Relaxed structures from a DFT study of the aqueous equilibrium [Zr(OH)2(H2O)6]²⁺ + H2O2 ⇌ [Zr(O2)(H2O)6]²⁺ + 2 H2O; ligand, in any protonation state: peroxide

They can include metastable forms and fragments. Learned potentials proposed many of the starting structures.

A dissolved species (10 H, 7 O and 1 Zr atoms, charge +2, singlet), relaxed in B3LYP-D4 in a continuum of water:
18
pbc="F F F"
Zr 0.193 0.069 -0.559
O 0.096 0.734 -2.431
O 1.362 0.023 -2.174
O -0.84 -1.861 -0.882
O 1.048 1.867 0.405
O 1.933 -1.055 0.249
O -1.767 1.119 -0.511
O -0.482 -0.365 1.642
H -0.53 -2.693 -0.483
H 1.831 1.82 0.982
H -2.153 1.642 -1.232
H 2.746 -1.28 -0.233
H -1.276 -0.905 1.791
H -1.806 -1.924 -0.977
H -2.346 1.188 0.266
H -0.531 0.373 2.273
H 2.02 -1.366 1.165
H 0.502 2.613 0.709

A dissolved species (12 H, 8 O and 1 Zr atoms, charge +2, singlet), relaxed in B3LYP-D4 in a continuum of water:
21
pbc="F F F"
Zr -0.072 0.315 0.281
O 1.038 2.277 0.078
O 1.565 1.314 1.038
O -0.428 -0.568 2.352
O -1.255 -1.516 -0.284
O -1.507 1.396 1.149
O 1.433 -1.429 0.768
O -1.2 1.008 -1.583
O 1.188 -0.007 -1.614
H 1.683 2.261 -0.659
H -1.287 -0.417 2.779
H -0.134 -1.468 2.569
H -1.196 -2.337 0.233
H -1.354 -1.771 -1.217
H -1.901 2.161 0.705
H 2.379 -1.208 0.745
H 1.335 -2.257 0.27
H -2.151 1.173 -1.464
H -0.85 1.779 -2.061
H 0.77 -0.09 -2.486
H 1.943 -0.619 -1.602

A dissolved species (10 H, 7 O and 1 Zr atoms, charge +2, singlet), relaxed in B3LYP-D4 in a continuum of water:
18
pbc="F F F"
Zr 0.553 0.121 0.043
O 1.242 2.017 -0.909
O 1.587 0.785 -1.61
O 0.892 -1.755 -1.12
O -0.598 1.57 1.297
O -1.374 0.254 -1.172
O -0.667 -1.405 1.189
O 1.952 -0.104 1.328
H 2.501 -0.287 2.099
H -0.898 2.418 0.925
H -2.233 0.439 -0.757
H 1.04 -1.757 -2.081
H -0.543 -1.503 2.148
H 0.568 2.449 -1.475
H -1.54 -0.368 -1.9
H -1.613 -1.538 1.006
H -1.307 1.246 1.879
H 0.438 -2.583 -0.89

A dissolved species (12 H, 8 O and 1 Zr atoms, charge +2, singlet), relaxed in B3LYP-D4 in a continuum of water:
21
pbc="F F F"
Zr 0.124 0.394 0.041
O -2.565 1.934 0.312
O -1.452 1.355 1.011
O 1.211 1.975 -0.273
O 2.133 -0.62 0.587
O 0.93 -0.529 -1.877
O -0.639 -1.741 0.238
O -1.385 0.704 -1.568
O 0.324 0.197 2.285
H -3.329 1.507 0.74
H 2.068 2.185 -0.67
H 2.164 -1.592 0.601
H 2.923 -0.327 0.103
H 1.515 -1.304 -1.851
H 0.469 -0.547 -2.732
H -0.723 -2.16 1.111
H -0.385 -2.438 -0.39
H -1.744 -0.046 -2.072
H -2.149 1.194 -1.161
H 0.965 -0.405 2.698
H -0.454 0.261 2.865

A dissolved species (12 H, 8 O and 1 Zr atoms, charge +2, singlet), relaxed in B3LYP-D4 in a continuum of water:
21
pbc="F F F"
Zr -0.312 0.126 -0.336
O -1.772 -0.171 -1.678
O -1.865 1.173 -1.059
O -1.625 -0.267 1.474
O 1.452 -0.313 1.058
O -0.538 -2.166 -0.093
O -0.193 2.075 0.878
O 1.013 1.571 -1.485
O 1.097 -1.003 -1.778
H -1.441 -1.013 2.067
H -1.909 0.475 2.034
H 1.971 -1.13 0.974
H 1.445 -0.078 2
H -1.438 -2.52 -0.193
H -0.16 -2.592 0.695
H 0.336 2.091 1.693
H -1.029 2.525 1.086
H 0.964 2.493 -1.18
H 1.953 1.381 -1.643
H 0.891 -1.953 -1.814
H 1.161 -0.702 -2.701

A dissolved species (12 H, 8 O and 1 Zr atoms, charge +2, singlet), relaxed in B3LYP-D4 in a continuum of water:
21
pbc="F F F"
Zr -0.415 0.06 -0.303
O -2.108 -0.364 -1.29
O -1.961 1.093 -1.059
O -1.49 -0.248 1.654
O 1.508 -0.268 0.927
O -0.548 -2.221 -0.028
O -0.249 1.959 1.007
O 0.835 1.557 -1.529
O 0.817 -0.992 -1.886
H -1.648 -1.131 2.025
H -1.292 0.351 2.393
H 2.003 -1.098 0.831
H 1.541 -0.033 1.87
H -1.434 -2.62 -0.016
H -0.052 -2.626 0.704
H -0.891 2.663 0.813
H 0.619 2.392 1.06
H 0.513 2.474 -1.518
H 1.791 1.605 -1.356
H 1.51 -0.599 -2.44
H 0.951 -1.953 -1.86

A dissolved species (14 H, 9 O and 1 Zr atoms, charge +2, singlet), relaxed in B3LYP-D4 in a continuum of water:
24
pbc="F F F"
Zr 0.252 0.201 0.105
O -1.295 -0.013 2.776
O -0.923 0.872 1.701
O 0.909 -1.026 1.909
O -0.96 -1.732 -0.105
O 1.634 -1.508 -0.637
O -1.931 0.59 -0.801
O 0.393 0.373 -2.182
O -0.017 2.471 -0.218
O 2.033 1.047 0.389
H 0.805 2.952 -0.41
H -0.805 -2.514 0.451
H 1.281 -2.138 -1.287
H 2.784 0.539 0.73
H 1.153 -1.954 1.762
H -2.106 0.795 -1.733
H -2.11 -0.436 2.447
H 1.242 0.144 -2.596
H 2.512 -1.242 -0.958
H -0.695 2.811 -0.825
H 0.096 1.194 -2.609
H -1.921 -1.61 -0.18
H 0.158 -1.007 2.55
H -2.487 1.189 -0.276

A dissolved species with 12 outer waters (36 H, 20 O and 1 Zr atoms, charge +2, singlet), relaxed in B3LYP-D4 in a continuum of water:
57
pbc="F F F"
Zr -0.324 0.556 -1.064
O -2.081 -0.057 -1.888
O -2.065 1.405 -1.653
O -1.223 0.08 0.982
O 1.703 0.362 0.063
O -0.23 -1.767 -0.85
O -0.221 2.379 0.285
O 0.669 2.256 -2.276
O 0.764 -0.269 -2.833
H -1.582 -0.846 1.08
H -0.561 0.209 1.711
H 2.055 -0.565 0.036
H 1.555 0.521 1.031
H -0.952 -2.148 -0.289
H 0.624 -2.09 -0.463
H -1.063 2.894 0.442
H 0.509 3.03 0.176
H 0.996 3.027 -1.754
H 1.436 2.012 -2.845
H 1.634 0.07 -3.148
H 0.623 -1.199 -3.156
O 0.071 -2.78 -3.436
H -0.174 -2.774 -2.487
H 0.775 -3.444 -3.512
O 3.756 1.994 -0.879
H 3.119 1.37 -0.459
H 4.605 1.848 -0.437
O -2.513 3.681 0.696
H -2.476 4.299 1.442
H -3.071 2.928 1.009
O 1.857 3.945 -0.498
H 2.056 4.893 -0.516
H 2.712 3.459 -0.561
O 0.887 0.297 2.641
H 1.149 -0.616 2.911
H 1.009 0.87 3.412
O 2.94 1.214 -3.375
H 3.438 1.478 -4.163
H 3.464 1.488 -2.585
O -2.645 -4.175 2.804
H -1.993 -4.894 2.811
H -2.595 -3.792 3.695
O 1.564 -2.352 2.958
H 2.252 -2.6 3.596
H 0.806 -2.921 3.172
O -4.234 -0.904 -0.417
H -4.293 -0.176 0.233
H -3.491 -0.616 -1.005
O -3.709 1.298 1.399
H -2.813 0.892 1.372
H -4.004 1.208 2.318
O 2.165 -2.278 0.277
H 2.856 -2.885 -0.028
H 2.048 -2.429 1.246
O -2.251 -2.35 0.803
H -2.414 -3.005 1.524
H -3.117 -2.032 0.45

A dissolved species with 12 outer waters (36 H, 20 O and 1 Zr atoms, charge +2, singlet), relaxed in B3LYP-D4 in a continuum of water:
57
pbc="F F F"
Zr -0.711 0.133 -0.545
O -2.611 -0.172 -1.222
O -2.36 1.269 -1.032
O -1.406 0.059 1.546
O 1.354 -0.355 0.331
O -1.065 -2.1 -0.08
O -0.128 2.118 0.331
O 0.266 1.427 -2.173
O 0.098 -1.155 -2.236
H -1.974 -0.685 1.866
H -1.072 0.578 2.325
H 1.522 -1.331 0.396
H 1.565 0.025 1.23
H -1.776 -2.282 0.579
H -0.258 -2.576 0.231
H -0.716 2.619 0.953
H 0.812 2.386 0.526
H 0.422 2.34 -1.885
H 1.065 1.128 -2.678
H 0.818 -0.813 -2.805
H 0.297 -2.122 -2.137
O 1.446 -3.039 0.361
H 1.497 -3.428 -0.546
H 1.849 -3.669 0.977
O -3.015 -2.048 1.825
H -3.814 -1.608 1.428
H -3.311 -2.593 2.569
O 2.905 -2.616 -3.999
H 3.84 -2.753 -3.783
H 2.744 -1.66 -3.842
O 1.142 -3.647 -2.232
H 1.829 -3.391 -2.903
H 0.695 -4.435 -2.576
O 1.951 0.768 2.691
H 1.118 1.043 3.144
H 2.487 0.302 3.35
O 2.301 0.121 -3.41
H 2.955 0.217 -2.663
H 2.657 0.605 -4.17
O -1.754 3.405 2.075
H -1.791 4.373 2.06
H -2.632 3.078 1.741
O -4.76 -0.575 0.414
H -4.029 -0.486 -0.249
H -4.771 0.308 0.83
O -3.912 2.21 0.957
H -3.369 1.867 0.193
H -4.559 2.812 0.56
O 2.341 2.887 1.002
H 3.016 2.715 0.328
H 2.449 2.17 1.668
O -0.517 1.543 3.587
H -0.952 2.361 3.246
H -0.896 1.367 4.461
O 3.706 0.188 -1.148
H 2.909 0.086 -0.581
H 4.103 1.032 -0.886

A dissolved species with 12 outer waters (36 H, 20 O and 1 Zr atoms, charge +2, singlet), relaxed in B3LYP-D4 in a continuum of water:
57
pbc="F F F"
Zr 1.12 0.495 0.879
O 2.034 2.54 0.981
O 2.858 1.444 1.476
O 1.056 -0.708 2.808
O -0.072 -1.2 0.137
O -0.278 1.325 2.158
O 2.759 -1.192 0.941
O -0.254 1.602 -0.5
O 2.078 0.489 -1.161
H 2.463 2.858 0.112
H 0.28 -0.569 3.371
H 1.331 -1.666 2.91
H -0.186 -2.1 0.555
H -0.506 -1.211 -0.758
H -0.67 2.143 1.821
H 3.507 -1.087 0.306
H 2.438 -2.102 0.842
H -1.2 1.335 -0.67
H 0.067 2.096 -1.295
H 1.613 0.364 -2.03
H 3.005 0.178 -1.26
O -2.355 -0.072 3.03
H -2.657 0.348 3.849
H -1.57 0.469 2.714
O -1.29 -1.056 -2.25
H -1.962 -0.384 -1.954
H -1.784 -1.814 -2.595
O 1.599 -3.291 3.064
H 0.94 -3.584 2.39
H 2.462 -3.585 2.735
O -4.228 2.772 -2.407
H -4.291 2.621 -3.364
H -3.845 3.661 -2.328
O -2.735 0.863 -1.104
H -3.285 0.498 -0.363
H -3.278 1.543 -1.568
O 0.746 0.238 -3.478
H 1.147 -0.25 -4.213
H -0.036 -0.29 -3.177
O -0.463 -3.544 1.312
H -0.742 -4.288 0.757
H -1.221 -3.349 1.931
O 2.931 3.54 -1.246
H 3.715 3.101 -1.61
H 2.199 3.324 -1.871
O -4.138 -0.19 0.958
H -4.3 -1.133 0.81
H -3.527 -0.154 1.736
O -2.33 -2.814 3.079
H -2.33 -1.825 3.078
H -3.243 -3.068 2.879
O 0.689 2.86 -2.719
H 0.139 3.494 -3.203
H 0.693 2.029 -3.248
O 4.598 -0.544 -0.964
H 4.974 -1.187 -1.586
H 5.336 0.027 -0.698

A dissolved species with 12 outer waters (36 H, 20 O and 1 Zr atoms, charge +2, singlet), relaxed in B3LYP-D4 in a continuum of water:
57
pbc="F F F"
Zr 0.736 -0.434 0.613
O 1.959 1.436 1.003
O 2.631 0.168 1.228
O 0.259 -2.104 2.094
O -0.662 -1.78 -0.52
O -0.315 0.376 2.182
O 2.124 -2.253 0.287
O -0.534 1.017 -0.496
O 1.585 -0.131 -1.535
H 2.359 1.834 0.15
H -0.591 -2.013 2.584
H 0.308 -3.035 1.769
H -1.579 -1.862 -0.142
H -0.746 -1.562 -1.485
H -0.497 1.323 2.098
H 2.799 -2.198 -0.431
H 1.737 -3.156 0.282
H -1.529 0.927 -0.456
H -0.311 1.985 -0.51
H 0.896 -0.316 -2.221
H 2.387 -0.66 -1.773
O -2.139 -1.271 3.097
H -2.445 -1.187 4.012
H -1.584 -0.468 2.888
O -0.538 -0.895 -3.058
H -1.329 -0.31 -3.215
H -0.475 -1.488 -3.821
O -2.756 0.628 -3.251
H -2.595 1.535 -3.551
H -2.986 0.708 -2.294
O -4.49 2.645 0.846
H -5.456 2.561 0.833
H -4.26 2.67 1.789
O 0.172 3.616 -0.527
H 0.322 3.818 0.43
H -0.445 4.287 -0.857
O 3.845 -1.579 -1.678
H 4.334 -2.038 -2.376
H 4.473 -0.969 -1.212
O 0.694 -4.504 0.867
H 1.093 -5.267 1.315
H 0.01 -4.869 0.283
O 0.828 3.775 2.123
H 0.096 3.657 2.747
H 1.269 2.905 2.081
O -3.099 -1.807 0.622
H -3.73 -2.538 0.537
H -2.915 -1.699 1.588
O -3.156 0.686 -0.533
H -3.674 1.348 -0.016
H -3.299 -0.192 -0.111
O 5.083 0.18 -0.058
H 4.234 0.245 0.441
H 5.206 1.055 -0.457
O 2.603 2.483 -1.269
H 1.803 3.052 -1.226
H 2.29 1.665 -1.708
